Relaxed structures from a DFT study of interstitial H in amorphous In-Ga-Zn oxide (In:Ga:Zn = 2:2:1)

They can include metastable forms and reference structures, such as a clean host or a free molecule. Learned potentials proposed many of the starting structures, and made any amorphous part.

A periodic cell (Ga28HIn28O98Zn14, charge -1), relaxed in r2SCAN:
169
Lattice="13.0712 0 0 0 13.0712 0 0 0 13.0712" pbc="T T T"
O 11.229 3.225 0.135
O 12.672 6.327 0.099
O 1.494 11.983 0.33
O 7.444 12.587 0.253
Ga 1.42 5.748 0.393
Ga 11.191 10.359 0.357
O 7.775 7.198 0.5
Ga 7.327 5.416 0.649
O 3.315 5.438 0.694
In 11.036 0.906 0.835
O 8.752 4.234 0.792
O 7.22 10.049 0.799
In 10.968 5.165 0.959
O 10.253 11.832 0.957
O 12.553 9.385 1.114
In 6.122 8.358 1.17
Ga 1.124 10.391 1.15
In 5.763 11.538 1.243
O 4.338 0.005 1.319
O 6.557 1.919 1.283
O 4.428 9.863 1.27
O 3.961 3.042 1.361
Ga 4.879 1.626 1.999
Zn 4.49 4.814 2.108
O 9.457 1.287 2.25
O 6.406 5.245 2.222
O 1.176 6.372 2.234
In 12.64 7.653 2.2
O 10.712 6.857 2.273
In 8.711 12.359 2.316
In 8.155 2.836 2.358
O 12.222 1.346 2.543
O 2.046 9.733 2.645
O 0.083 11.451 2.646
In 12.522 3.498 2.7
O 5.238 8.093 3.014
O 6.808 12.07 3.042
Ga 3.869 9.463 3.076
Ga 0.236 0.06 3.309
O 1.471 3.621 3.309
Ga 1.922 5.392 3.62
O 3.726 5.473 3.741
O 1.951 0.477 3.826
O 4.437 1.582 3.791
O 9.384 4.547 3.843
Ga 9.999 6.34 3.867
Ga 0.779 10.281 3.912
O 9.961 12.209 3.968
Zn 2.601 2.324 4.1
O 7.03 3.074 4.064
O 12.776 8.786 4.071
O 4.53 11.05 4.058
In 7.234 5.15 4.189
Zn 3.738 12.825 4.164
Zn 10.844 0.845 4.318
O 8.349 7.002 4.32
O 11.991 3.469 4.758
In 4.553 7.077 4.776
O 3.331 8.72 4.769
Ga 6.293 11.492 4.815
O 12.556 0.199 5.023
Zn 5.957 1.85 5.099
O 11.161 6.775 5.212
O 7.694 10.345 5.237
Ga 10.244 3.601 5.254
O 1.276 5.595 5.312
O 9.637 1.895 5.417
O 1.343 11.019 5.434
O 5.889 5.662 5.604
Ga 11.799 8.493 5.569
In 9.45 11.37 5.721
O 6.191 0.037 5.762
Zn 0.468 3.719 5.838
O 10.266 9.44 5.847
In 8.425 8.371 5.886
In 3.312 10.429 5.999
In 1.287 0.077 6.057
O 1.957 2.367 6.091
O 3.361 12.664 6.189
O 6.447 8.118 6.507
O 4.996 2.685 6.627
O 10.065 4.566 6.8
O 5.322 10.759 6.792
O 3.987 6.905 7.044
In 2.039 5.866 7.156
In 11.413 6.128 7.223
O 12.511 7.968 7.245
Ga 5.824 6.547 7.272
Ga 3.301 2.698 7.37
O 9.383 12.468 7.399
In 9.526 1.506 7.483
O 13.066 4.789 7.471
In 4.962 12.826 7.577
O 9.103 7.206 7.709
Ga 6.273 9.533 7.717
O 11.599 1.914 7.8
Zn 6.174 3.608 7.756
O 2.533 9.736 7.768
O 8.045 3.019 7.968
O 1.022 12.986 8.131
O 2.819 4.244 8.248
O 8.019 9.871 8.236
In 8.769 5.065 8.395
O 6.655 5.425 8.396
O 3.668 1.479 8.74
Ga 12.614 0.78 8.829
In 3.467 8.243 8.774
Ga 12.49 8.806 8.894
Zn 8.278 11.812 8.915
In 12.085 3.68 8.96
O 1.986 6.805 8.998
O 5.516 8.432 9.041
O 6.542 12.869 9.048
Ga 9.043 8.521 9.062
O 10.869 5.598 9.234
O 0.045 10.449 9.237
In 2.03 11.104 9.268
O 4.068 11.811 9.282
O 10.717 9.142 9.395
O 9.024 1.071 9.492
Zn 7.21 1.628 9.512
Zn 2.083 1.013 9.691
O 5.863 3.09 9.721
O 0.507 2.13 9.803
O 11.777 12.873 10.108
In 2.153 5.05 10.158
Zn 11.348 10.862 10.219
Zn 4.348 2.188 10.537
O 12.946 7.955 10.526
Ga 5.431 11.974 10.541
O 11.049 2.862 10.558
O 0.138 4.683 10.573
O 8.442 4.696 10.569
O 2.823 9.253 10.57
O 9.427 11.611 10.609
Ga 10.116 0.318 10.708
O 8.197 8.024 10.684
Zn 6.311 8.73 10.807
O 6.721 10.652 10.843
O 1.737 12.534 10.844
Ga 6.65 4.093 11.013
H 8.829 5.47 11.037
In 11.902 6.253 11.086
O 3.731 4.282 11.281
Ga 1.469 8.256 11.4
O 5.434 0.61 11.502
O 7.487 2.542 11.725
In 12.879 2.832 11.808
O 2.124 6.569 11.807
O 2.935 1.815 11.894
In 9.527 3.09 11.922
O 12.182 11.003 12.019
Ga 0.27 12.413 11.989
O 4.394 11.275 12.112
Zn 4.263 6.171 12.25
O 10.096 6.211 12.196
O 9.665 1.003 12.324
O 6.134 5.237 12.305
Ga 9.062 7.747 12.333
O 5.008 8.105 12.271
In 8.297 10.93 12.255
Ga 3.733 9.573 12.464
In 3.198 12.94 12.6
O 12.725 0.918 12.651
Ga 6.809 1.115 12.684
O 9.795 9.383 12.687
Ga 3.041 3.463 12.893
O 1.961 9.168 12.972
O 1.231 3.879 13.058

A periodic cell (Ga28HIn28O98Zn14, charge -1), relaxed in HSE06:
169
Lattice="13.0712 0 0 0 13.0712 0 0 0 13.0712" pbc="T T T"
O 11.22 3.236 0.114
O 12.665 6.301 0.079
O 1.477 11.983 0.333
O 7.463 12.575 0.253
Ga 1.404 5.728 0.382
Ga 11.182 10.371 0.372
O 7.758 7.205 0.492
O 3.292 5.431 0.685
Ga 7.325 5.423 0.652
In 11.045 0.912 0.847
O 8.743 4.244 0.815
O 7.196 10.044 0.779
In 10.993 5.157 0.971
O 10.303 11.851 1.02
In 6.105 8.367 1.145
O 12.546 9.387 1.124
Ga 1.119 10.387 1.149
O 4.365 0.004 1.285
O 6.55 1.904 1.279
O 4.428 9.904 1.255
In 5.79 11.548 1.263
O 3.958 3.046 1.35
Ga 4.866 1.627 1.979
Zn 4.476 4.82 2.098
O 9.446 1.297 2.225
O 6.394 5.258 2.216
O 1.141 6.361 2.229
In 12.636 7.667 2.216
In 8.141 2.827 2.336
O 10.732 6.851 2.284
In 8.749 12.374 2.336
O 12.226 1.342 2.554
O 2.046 9.722 2.635
In 12.494 3.493 2.729
O 0.104 11.449 2.659
O 5.212 8.099 2.969
O 6.853 12.046 3.037
Ga 3.874 9.489 3.06
Ga 0.239 0.058 3.317
O 1.443 3.619 3.326
Ga 1.89 5.388 3.616
O 3.689 5.489 3.715
O 1.952 0.468 3.836
O 4.434 1.588 3.77
O 9.389 4.564 3.871
Ga 10.014 6.343 3.877
Ga 0.793 10.275 3.912
O 7.047 3.087 4.046
O 4.548 11.061 4.043
O 9.948 12.238 4.013
Zn 2.584 2.315 4.101
O 12.775 8.793 4.082
In 7.251 5.161 4.157
Zn 3.749 12.835 4.193
O 8.367 7.01 4.32
Zn 10.864 0.845 4.397
In 4.53 7.081 4.723
O 11.981 3.447 4.78
O 3.355 8.741 4.756
Ga 6.304 11.492 4.801
O 12.58 0.187 5.036
Zn 5.943 1.872 5.087
O 11.171 6.781 5.222
Ga 10.236 3.61 5.276
O 1.286 5.593 5.324
O 7.692 10.348 5.26
O 1.364 11.011 5.428
O 9.642 1.907 5.458
O 5.885 5.706 5.526
Ga 11.794 8.496 5.578
O 6.155 0.035 5.736
In 9.441 11.361 5.736
Zn 0.472 3.715 5.842
O 10.259 9.44 5.84
In 8.433 8.363 5.888
In 3.318 10.42 6.003
In 1.295 0.057 6.067
O 1.971 2.362 6.095
O 3.358 12.651 6.2
O 6.474 8.116 6.52
O 5.005 2.715 6.627
O 10.065 4.6 6.8
O 5.315 10.742 6.796
O 3.993 6.901 7.017
In 2.069 5.847 7.15
In 11.437 6.122 7.225
Ga 5.825 6.533 7.211
O 12.491 7.976 7.255
Ga 3.314 2.699 7.367
O 9.383 12.476 7.393
In 9.519 1.508 7.514
O 13.069 4.781 7.476
In 4.963 12.792 7.563
O 9.1 7.222 7.723
Ga 6.277 9.524 7.718
O 11.58 1.921 7.829
Zn 6.207 3.585 7.778
O 2.548 9.741 7.772
O 8.079 3.029 7.99
O 1 12.993 8.127
O 2.815 4.237 8.248
O 6.672 5.427 8.331
O 8.011 9.876 8.254
In 8.778 5.08 8.392
O 3.666 1.491 8.741
Ga 12.601 0.784 8.841
In 3.468 8.237 8.755
Ga 12.482 8.803 8.905
Zn 8.28 11.813 8.907
In 12.091 3.683 8.962
O 2.016 6.788 8.982
O 5.497 8.447 9.039
O 6.53 12.847 9.013
Ga 9.042 8.531 9.069
O 10.883 5.603 9.226
O 0.059 10.433 9.251
In 2.038 11.077 9.292
O 4.049 11.832 9.275
O 10.716 9.151 9.401
O 9.002 1.047 9.511
Zn 7.184 1.587 9.551
Zn 2.073 0.986 9.662
O 5.89 3.094 9.745
O 0.5 2.119 9.814
O 11.753 12.869 10.102
In 2.144 5.049 10.152
Zn 11.354 10.861 10.226
Zn 4.353 2.188 10.529
O 12.951 7.931 10.518
Ga 5.418 11.978 10.529
O 11.05 2.885 10.552
O 0.14 4.681 10.566
O 8.451 4.717 10.566
O 2.817 9.238 10.554
O 9.409 11.596 10.623
Ga 10.097 0.291 10.719
O 8.202 8.053 10.698
Zn 6.3 8.726 10.797
O 1.718 12.525 10.843
O 6.69 10.651 10.85
Ga 6.686 4.088 11.033
H 8.855 5.471 11.046
In 11.9 6.241 11.083
O 3.706 4.273 11.273
Ga 1.472 8.247 11.392
O 5.512 0.615 11.454
O 7.516 2.555 11.761
In 12.865 2.829 11.801
O 2.117 6.564 11.803
O 2.98 1.788 11.911
In 9.543 3.077 11.919
O 12.167 11.014 12.033
Ga 0.258 12.418 11.992
O 4.352 11.291 12.073
Zn 4.248 6.158 12.248
O 10.101 6.228 12.196
In 8.261 10.91 12.24
O 9.69 1 12.329
O 6.135 5.232 12.306
Ga 9.063 7.757 12.344
O 4.99 8.112 12.277
Ga 3.728 9.588 12.459
O 12.718 0.923 12.649
In 3.172 12.923 12.612
Ga 6.832 1.102 12.687
O 9.775 9.401 12.72
Ga 3.034 3.45 12.882
O 1.229 3.862 13.033
O 1.955 9.186 12.95
